Relaxed surfaces of ZnGeSb2 (I-42d)

Miller indices refer to the conventional cell with roughly a = 6.1 Å, c = 12.2 Å. A slab's termination, or an adsorbate's site, needn't be the most stable one. Unless it was free, the lattice is the bulk crystal's, which may come from another functional.

A (101) slab (6 Ge, 12 Sb and 6 Zn atoms), relaxed in r2SCAN+rVV10 with the first 10 atoms held:
24
Lattice="6.0898 0 0 -3.0449 6.7721 0 0 0 29.9186" pbc="T T F"
Zn 3.045 4.034 11.9
Sb 1.551 1.999 12.579
Zn 0 6.736 13.259
Sb -1.522 4.713 13.914
Ge 0 2.665 14.619
Sb 4.539 0.63 15.299
Ge 3.045 5.367 15.979
Sb 1.522 3.318 16.685
Zn 3.045 1.296 17.339
Sb -1.494 6.033 18.019
Sb 1.995 5.362 7.212
Zn 2.591 2.98 8.162
Sb 1.292 0.48 8.356
Ge 0.114 5.436 9.112
Sb -1.483 3.329 9.827
Ge 0.001 1.261 10.551
Sb 1.481 6.045 11.289
Zn -0.065 3.927 18.705
Sb 4.446 1.96 19.422
Ge 3.027 6.739 20.042
Sb 1.682 4.493 20.622
Ge 3.274 2.616 21.789
Zn -0.083 5.793 21.895
Sb 1.227 0.819 22.249

A (110) slab (6 Ge, 12 Sb and 6 Zn atoms), relaxed in r2SCAN+rVV10:
24
Lattice="7.4252 0 0 -2.4306 7.0161 0 0 0 25.0859" pbc="T T F"
Sb 3.67 2.674 6.723
Sb -1.264 6.246 7.065
Ge 3.495 0.311 7.659
Zn 5.87 3.676 7.684
Zn 2.661 3.323 9.113
Sb 0.131 2.596 9.349
Sb 2.556 5.983 9.307
Ge -2.408 6.963 9.343
Sb 3.841 2.569 11.358
Zn 1.324 6.964 11.447
Ge -1.093 3.459 11.542
Sb -1.133 6.113 11.512
Ge 2.619 3.459 13.544
Sb 2.579 6.113 13.574
Zn -2.388 6.964 13.639
Sb 0.129 2.569 13.728
Sb 3.844 2.596 15.736
Ge 1.304 6.963 15.743
Sb -1.157 5.983 15.779
Zn -1.051 3.323 15.973
Ge 7.207 0.311 17.427
Zn 2.158 3.676 17.402
Sb 2.448 6.246 18.021
Sb -0.042 2.674 18.362

A (101) slab (12 Ge, 24 Sb and 12 Zn atoms), relaxed in r2SCAN+rVV10 with the first 22 atoms held:
48
Lattice="7.4252 0 0 -2.4306 11.1083 0 0 0 30.5985" pbc="T T F"
Zn 4.928 1.123 11.9
Zn 0 6.677 11.9
Sb 3.684 3.32 12.579
Sb -1.244 8.874 12.579
Zn 1.215 2.792 13.259
Zn 3.713 8.346 13.259
Sb -0.005 5.01 13.914
Sb 2.492 10.564 13.914
Ge 4.928 4.461 14.619
Ge 0 10.015 14.619
Sb 1.21 1.157 15.299
Sb 3.708 6.711 15.299
Ge 6.143 0.576 15.979
Ge 1.215 6.131 15.979
Sb 4.899 2.805 16.685
Sb -0.028 8.359 16.685
Zn 2.431 2.246 17.339
Zn 4.928 7.8 17.339
Sb 1.187 4.443 18.019
Sb 3.684 9.997 18.019
Zn 6.143 3.915 18.699
Zn 1.215 9.469 18.699
Sb 1.593 7.002 7.251
Zn -0.781 7.411 8.349
Sb 5.109 9.555 8.275
Zn 3.385 2.065 8.477
Sb 2.069 4.333 8.581
Ge -0.398 3.104 8.87
Ge 2.689 8.667 9.056
Sb 1.308 10.969 9.83
Sb 6.135 5.425 9.94
Ge -1.273 10.559 10.507
Ge 3.627 5.096 10.632
Sb 0.001 1.752 11.184
Sb 2.444 7.319 11.312
Sb 4.877 6.143 19.28
Sb 2.572 0.662 19.417
Ge 0.072 0.027 20.015
Ge 2.452 5.523 20.059
Sb 6.146 2.194 20.709
Sb 0.961 7.655 20.694
Ge 5.83 7.161 21.502
Ge 3.75 1.354 21.777
Zn 2.736 8.928 21.991
Sb 2.745 3.924 22.175
Sb 5.153 9.664 22.264
Zn -0.177 3.886 22.405
Sb 5.215 5.353 23.391

A (112) slab (6 Ge, 12 Sb and 6 Zn atoms), relaxed in r2SCAN+rVV10 with the first 8 atoms held:
24
Lattice="7.4252 0 0 0 8.6122 0 0 0 22.1896" pbc="T T F"
Sb 4.923 4.286 10.648
Sb 1.21 6.479 10.648
Sb 4.899 0.02 10.681
Sb 1.187 2.133 10.681
Zn 2.431 0 11.542
Zn 6.143 2.153 11.542
Ge 2.431 4.306 11.542
Ge 6.143 6.459 11.542
Sb 0.144 0.146 6.891
Sb 3.856 2.007 6.891
Sb 0.254 4.423 7.655
Sb 3.967 6.342 7.655
Ge 5.189 0.015 8.05
Ge 1.477 2.138 8.05
Zn 5.148 4.005 7.968
Zn 1.436 6.76 7.968
Sb 2.182 0.141 14.157
Sb 5.894 2.012 14.157
Sb 2.392 4.231 14.197
Sb 6.104 6.535 14.197
Zn 7.229 4.197 14.432
Zn 3.516 6.568 14.432
Ge 7.244 0.044 15.401
Ge 3.531 2.109 15.401

A (001) slab (12 Ge, 24 Sb and 12 Zn atoms), relaxed in r2SCAN+rVV10 with the first 24 atoms held:
48
Lattice="8.6122 0 0 0 8.6122 0 0 0 30.9148" pbc="T T F"
Zn 2.153 2.153 11.677
Ge 6.459 2.153 11.677
Ge 2.153 6.459 11.677
Zn 6.459 6.459 11.677
Sb 4.286 2.133 13.189
Sb 0.02 2.173 13.189
Sb 8.592 6.439 13.189
Sb 4.326 6.479 13.189
Ge 0 0 14.701
Zn 4.306 0 14.701
Zn 0 4.306 14.701
Ge 4.306 4.306 14.701
Sb 6.439 0.02 16.214
Sb 2.133 4.326 16.214
Sb 6.479 4.286 16.214
Sb 2.173 8.592 16.214
Ge 2.153 2.153 17.726
Zn 6.459 2.153 17.726
Zn 2.153 6.459 17.726
Ge 6.459 6.459 17.726
Sb 8.592 2.133 19.238
Sb 4.326 2.173 19.238
Sb 4.286 6.439 19.238
Sb 0.02 6.479 19.238
Sb 3.611 2.09 6.958
Sb 0.693 2.22 6.956
Sb 5.078 6.365 7.442
Sb 7.838 6.556 7.45
Ge 4.317 0.095 8.608
Zn 0.038 0.279 8.59
Zn 4.268 4.033 8.589
Ge 8.598 4.212 8.611
Sb 2.156 4.329 10.143
Sb 2.149 8.589 10.143
Sb 6.501 0.025 10.156
Sb 6.416 4.28 10.158
Ge 4.226 0.001 20.708
Zn 4.296 4.296 20.805
Ge 8.596 4.333 20.78
Zn 8.583 8.611 20.769
Sb 6.39 0.151 22.281
Sb 2.139 4.583 22.31
Sb 2.097 8.505 22.329
Sb 6.511 4.619 22.449
Ge 5.293 2.433 22.985
Zn 2.805 2.249 23.055
Zn 4.883 6.723 23.268
Ge 2.565 6.556 24.12

A (116) slab (12 Ge, 24 Sb and 12 Zn atoms), relaxed in r2SCAN+rVV10 with the first 16 atoms held:
48
Lattice="8.6122 0 0 0 14.2644 0 0 0 23.8754" pbc="T T F"
Zn 0 6.465 10.792
Ge 4.306 6.465 10.792
Zn 2.153 13.597 10.792
Ge 6.459 13.597 10.792
Sb 6.439 1.942 11.24
Sb 4.326 9.074 11.24
Sb 2.173 1.905 11.257
Sb 8.592 9.038 11.257
Ge 0 2.565 12.618
Zn 4.306 2.565 12.618
Ge 2.153 9.697 12.618
Zn 6.459 9.697 12.618
Sb 4.286 5.138 13.083
Sb 0.02 5.175 13.066
Sb 2.133 12.307 13.066
Sb 6.479 12.27 13.083
Sb 0.06 2.945 7.248
Sb 2.093 10.078 7.248
Sb 4.284 2.801 7.451
Sb 6.482 9.934 7.451
Ge 5.338 0.502 7.725
Ge 5.427 7.634 7.725
Zn 7.865 0.576 7.781
Zn 2.901 7.708 7.781
Ge 2.093 3.156 8.901
Zn 6.595 3.203 8.86
Ge 0.06 10.289 8.901
Zn 4.17 10.335 8.86
Sb 2.126 5.794 9.415
Sb 6.472 5.843 9.396
Sb 0.027 12.926 9.415
Sb 4.293 12.976 9.396
Ge 6.426 5.623 14.495
Zn 2.156 5.732 14.514
Ge 4.339 12.756 14.495
Zn 8.609 12.864 14.514
Sb 4.53 1.109 14.837
Sb 6.235 8.241 14.837
Sb 0.112 1.279 14.988
Sb 2.041 8.411 14.988
Ge 2.441 2.273 15.763
Ge 8.324 9.405 15.763
Zn 6.553 2.414 15.902
Zn 4.213 9.546 15.902
Sb 2.916 4.553 16.824
Sb 7.849 11.685 16.824
Sb 5.812 4.66 16.918
Sb 4.953 11.792 16.918

A (114) slab (10 Ge, 20 Sb and 10 Zn atoms), relaxed in r2SCAN+rVV10 with the first 16 atoms held:
40
Lattice="8.6122 0 0 4.3061 10.5243 0 0 0 25.4409" pbc="T T F"
Ge 4.306 6.954 10.864
Zn 8.612 6.954 10.864
Sb 4.326 9.601 10.853
Sb 8.592 9.568 10.876
Sb 2.173 2.544 12.113
Sb 6.439 2.577 12.09
Zn 6.459 10.454 12.102
Ge 10.765 10.454 12.102
Zn 4.306 3.43 13.339
Ge 8.612 3.43 13.339
Sb 8.633 6.077 13.328
Sb 4.286 6.044 13.351
Ge 6.459 6.93 14.577
Zn 10.765 6.93 14.577
Sb 10.786 9.544 14.588
Sb 6.439 9.578 14.565
Sb 10.52 10.099 6.782
Sb 6.319 10.149 6.965
Zn 11.33 7.861 7.716
Ge 5.22 7.975 7.692
Sb 3.737 2.658 7.999
Zn 8.275 0.005 8.386
Ge 4.204 0.061 8.414
Zn 5.748 3.91 9.011
Sb 7.949 2.506 9.312
Sb 6.445 6.381 9.445
Sb 10.706 6.123 9.598
Ge 1.847 3.462 9.674
Sb 4.213 2.501 15.777
Zn 4.29 10.405 15.847
Sb 8.656 2.527 15.856
Ge 8.657 10.376 15.858
Zn 6.401 3.591 16.561
Sb 10.564 5.73 16.961
Sb 6.358 6.164 17.148
Ge 2.16 3.083 17.43
Ge 3.949 7.188 17.655
Zn 8.654 7.333 17.751
Sb 12.141 9.622 18.323
Sb 9.25 9.747 18.399

A (100) slab (8 Ge, 16 Sb and 8 Zn atoms), relaxed in r2SCAN+rVV10:
32
Lattice="6.0898 0 0 0 12.098 0 0 0 26.517" pbc="T T F"
Sb 4.814 11.366 7.098
Sb 0.776 1.345 7.243
Ge 2.897 0.244 8.741
Ge 5.552 3.196 8.811
Zn 5.678 9.632 8.85
Zn 3.818 5.038 9.101
Sb 4.65 7.462 10.009
Sb 1.482 4.339 10.138
Sb 1.61 10.52 10.188
Sb 4.411 1.53 10.487
Ge 0.126 6.035 11.668
Ge 3.144 8.959 11.677
Zn 6.085 12.013 11.657
Zn 2.905 3.047 11.909
Sb 1.634 7.499 13.246
Sb 1.411 1.45 13.271
Sb 4.556 4.545 13.254
Sb 4.579 10.594 13.263
Zn 0.14 9.096 14.608
Ge 5.99 2.91 14.84
Ge 2.919 12.084 14.849
Zn 3.05 5.964 14.86
Sb 4.724 7.579 16.03
Sb 1.435 4.471 16.329
Sb 1.562 10.388 16.379
Sb 4.484 1.413 16.508
Zn 5.316 11.087 17.416
Zn 3.456 3.583 17.667
Ge 3.582 9.245 17.706
Ge 0.148 6.293 17.776
Sb 2.269 7.394 19.274
Sb 4.32 5.317 19.419

A (211) slab (8 Ge, 16 Sb and 8 Zn atoms), relaxed in r2SCAN+rVV10 with the first 12 atoms held:
32
Lattice="7.4252 0 0 -0.0666 11.371 0 0 0 24.6007" pbc="T T F"
Zn 6.143 5.678 10.461
Sb 3.674 6.482 10.768
Zn 4.928 1.616 11.125
Sb 2.459 2.405 11.47
Ge 3.646 8.925 11.79
Sb 1.154 9.744 12.147
Ge 2.431 4.863 12.454
Sb 7.363 5.698 12.773
Zn 1.215 0.801 13.118
Sb 6.172 1.605 13.425
Zn 7.359 8.11 13.782
Sb 4.89 8.898 14.127
Sb 2.515 4.064 7.339
Ge 5.146 4.386 7.355
Sb 0.877 0.107 7.914
Sb 7.047 7.277 8.512
Zn 3.142 10.76 8.541
Zn 1.909 6.168 8.808
Ge 1.25 2.517 9.111
Sb 6.13 3.206 9.473
Ge 0.036 9.595 9.711
Sb 5.018 10.54 10.218
Ge 6.144 3.981 14.536
Sb 3.603 4.934 14.852
Ge 4.983 11.368 15.114
Zn 3.056 7.514 15.341
Sb 2.595 0.839 15.409
Zn 1.945 3.277 16.011
Sb 0.763 7.994 16.403
Ge 0.916 10.54 16.478
Sb 6.999 3.427 17.029
Sb 6.375 0.58 17.383

A (213) slab (10 Ge, 20 Sb and 10 Zn atoms), relaxed in r2SCAN+rVV10 with the first 15 atoms held:
40
Lattice="7.4252 0 0 2.4973 13.3862 0 0 0 25.272" pbc="T T F"
Ge 4.928 7.392 10.797
Sb 7.397 11.793 11.1
Ge 8.64 9.47 11.361
Sb 1.187 0.445 11.654
Zn 4.928 11.548 11.925
Sb 4.923 2.532 12.186
Zn 6.143 0.239 12.49
Sb 1.21 4.649 12.761
Ge 2.431 2.317 13.054
Sb 4.899 6.718 13.357
Ge 6.143 4.395 13.618
Sb 8.612 8.756 13.911
Zn 2.431 6.473 14.182
Sb 4.923 10.843 14.443
Zn 6.143 8.55 14.747
Sb 6.255 11.079 6.715
Sb 2.428 12.953 7.497
Zn 6.923 9.141 8.122
Sb 3.75 1.539 8.155
Zn 4.063 11.014 8.164
Ge 7.448 12.594 8.569
Sb 3.901 5.782 9.018
Ge 1.308 1.181 9.101
Sb 7.417 3.42 9.463
Zn 4.783 3.413 9.693
Sb 7.464 7.524 10.016
Zn 1.617 5.324 10.109
Sb 3.706 9.75 10.452
Sb 8.39 12.927 15.016
Ge 2.377 10.684 15.273
Sb 2.456 1.393 15.579
Zn 7.332 1.487 15.924
Sb 6.146 3.85 16.237
Ge 6.071 12.419 16.333
Zn 3.583 3.534 16.367
Sb 2.427 5.756 16.866
Ge 3.778 7.975 16.883
Ge 7.316 6.117 17.035
Sb 6.694 8.578 17.457
Sb 1.964 9.693 17.744

A (102) slab (10 Ge, 20 Sb and 10 Zn atoms), relaxed in r2SCAN+rVV10:
40
Lattice="6.0898 0 0 0 17.1669 0 0 0 22.9038" pbc="T T F"
Sb 1.325 8.585 6.838
Sb 1.433 12.959 6.769
Sb 1.435 4.178 7.024
Sb 1.54 17.16 6.982
Zn 2.656 6.472 7.55
Zn 2.617 10.74 7.545
Ge 2.702 14.937 7.72
Ge 2.816 2.099 7.801
Sb 4.724 10.769 9.128
Ge 0.161 8.594 9.178
Zn 0.283 12.843 9.193
Ge 0.079 4.331 9.313
Sb 4.631 6.479 9.255
Zn 0.15 17.082 9.297
Sb 4.731 14.942 9.368
Sb 4.759 2.085 9.478
Ge 3.237 10.751 11.332
Zn 3.089 6.47 11.369
Sb 1.623 8.629 11.425
Zn 3.089 2.084 11.535
Sb 1.653 4.277 11.452
Sb 1.631 12.861 11.452
Sb 1.623 17.093 11.479
Ge 3.237 14.97 11.572
Sb 4.759 6.47 13.426
Sb 4.731 10.779 13.536
Sb 4.631 2.076 13.649
Ge 0.079 4.224 13.591
Zn 0.15 8.639 13.607
Zn 0.283 12.878 13.71
Ge 0.161 17.127 13.726
Sb 4.724 14.952 13.776
Ge 2.816 6.455 15.103
Ge 2.702 10.784 15.183
Zn 2.656 2.082 15.354
Zn 2.617 14.982 15.359
Sb 1.435 4.377 15.879
Sb 1.54 8.561 15.921
Sb 1.433 12.763 16.135
Sb 1.325 17.137 16.065

A (111) slab (12 Ge, 24 Sb and 12 Zn atoms), relaxed in r2SCAN+rVV10 with the first 20 atoms held:
48
Lattice="8.6122 0 0 -4.3061 12.8415 0 0 0 25.9624" pbc="T T F"
Zn 0 7.143 10.709
Ge 4.306 7.143 10.709
Sb -0.02 2.14 11.235
Sb 4.326 2.153 11.197
Ge 2.153 3.571 11.723
Zn 6.459 3.571 11.723
Sb -2.173 11.424 12.211
Sb 2.173 11.41 12.249
Zn 0 0 12.737
Ge 4.306 0 12.737
Sb 0.02 7.852 13.225
Sb 4.286 7.839 13.263
Ge -2.153 9.27 13.751
Zn 2.153 9.27 13.751
Sb 6.439 4.281 14.239
Sb 2.173 4.267 14.278
Ge 0 5.699 14.766
Zn 4.306 5.699 14.766
Sb 0.02 0.71 15.254
Sb 4.286 0.696 15.292
Sb 4.476 3.678 6.637
Sb 0.101 3.433 6.946
Zn 2.336 4.411 7.938
Sb 2.847 12.653 7.853
Zn 5.175 1.505 7.952
Ge 6.494 4.418 7.966
Ge 0.426 1.497 8.747
Sb 2.93 0.481 8.963
Sb 4.437 9.248 9.026
Sb 0.145 9.359 9.293
Zn -2.017 10.72 9.696
Ge 2.348 10.739 9.664
Sb 2.14 5.718 10.17
Sb 6.486 5.718 10.235
Ge 6.475 2.119 15.761
Zn 2.132 2.173 15.88
Sb 2.319 9.855 16.309
Sb -2.271 10.064 16.313
Zn 0.105 11.136 16.278
Ge 4.241 11.58 17.114
Zn -2.212 7.633 17.24
Sb 0.059 6.392 17.323
Sb 4.134 6.406 17.319
Zn 0.004 3.917 18.15
Ge 4.13 3.954 18.157
Ge 2.09 7.936 18.204
Sb 6.356 2.54 18.359
Sb 2.121 2.426 18.547

A (111) slab (12 Ge, 24 Sb and 12 Zn atoms), relaxed in r2SCAN+rVV10 with the first 20 atoms held:
48
Lattice="8.6122 0 0 -4.3061 12.8415 0 0 0 25.9624" pbc="T T F"
Zn 0 7.143 10.709
Ge 4.306 7.143 10.709
Sb -0.02 2.14 11.235
Sb 4.326 2.153 11.197
Ge 2.153 3.571 11.723
Zn 6.459 3.571 11.723
Sb -2.173 11.424 12.211
Sb 2.173 11.41 12.249
Zn 0 0 12.737
Ge 4.306 0 12.737
Sb 0.02 7.852 13.225
Sb 4.286 7.839 13.263
Ge -2.153 9.27 13.751
Zn 2.153 9.27 13.751
Sb 6.439 4.281 14.239
Sb 2.173 4.267 14.278
Ge 0 5.699 14.766
Zn 4.306 5.699 14.766
Sb 0.02 0.71 15.254
Sb 4.286 0.696 15.292
Sb 4.519 3.617 6.665
Sb 0.149 3.358 6.999
Sb 2.888 12.558 7.882
Zn 5.247 1.441 7.952
Zn 2.38 4.365 7.964
Ge 6.534 4.365 7.994
Ge 0.473 1.394 8.781
Sb 0.259 9.156 8.933
Sb 3.025 0.429 9.03
Sb 4.508 9.279 9.138
Ge 2.309 10.656 9.693
Zn -1.757 10.544 9.787
Sb 2.139 5.718 10.167
Sb 6.495 5.713 10.241
Ge 6.476 2.116 15.769
Zn 2.136 2.167 15.889
Sb 2.305 9.849 16.324
Sb -2.268 10.062 16.325
Zn 0.1 11.146 16.295
Ge 4.234 11.559 17.084
Sb 0.053 6.386 17.324
Sb 4.135 6.409 17.32
Zn -2.21 7.635 17.254
Zn 0.024 3.917 18.158
Ge 4.145 3.958 18.17
Ge 2.089 7.923 18.212
Sb 6.371 2.549 18.366
Sb 2.137 2.43 18.556

A (103) slab (8 Ge, 16 Sb and 8 Zn atoms), relaxed in r2SCAN+rVV10 with the first 12 atoms held:
32
Lattice="6.0898 0 0 -3.0449 10.9559 0 0 0 27.3247" pbc="T T F"
Ge 3.045 4.141 11.343
Sb 1.522 6.269 11.747
Zn 3.045 8.349 12.183
Sb 1.551 10.454 12.604
Zn 0 1.602 13.024
Sb 4.567 3.682 13.46
Ge 0 5.811 13.865
Sb -1.551 7.915 14.285
Ge 0 10.019 14.705
Sb 1.522 1.192 15.11
Zn 3.045 3.272 15.546
Sb 1.551 5.376 15.966
Sb 1.391 7.245 7.267
Ge 1.949 4.788 7.999
Sb 4.37 0.312 8.166
Ge 2.778 9.103 8.417
Zn -0.389 2.363 9.091
Sb 4.398 4.666 9.113
Zn 0.077 6.595 9.57
Sb -1.417 8.713 10.133
Ge 0.017 10.932 10.484
Sb 1.462 2.053 10.895
Zn 3.096 7.442 16.425
Sb 1.491 9.499 16.864
Ge 0.033 0.694 17.291
Sb 4.652 2.857 17.603
Ge 0.085 5.013 18.108
Zn -0.568 9.386 18.616
Sb -1.809 6.814 18.674
Zn 2.616 2.647 19.235
Sb 1.203 0.446 19.632
Sb 2.089 5.156 19.937
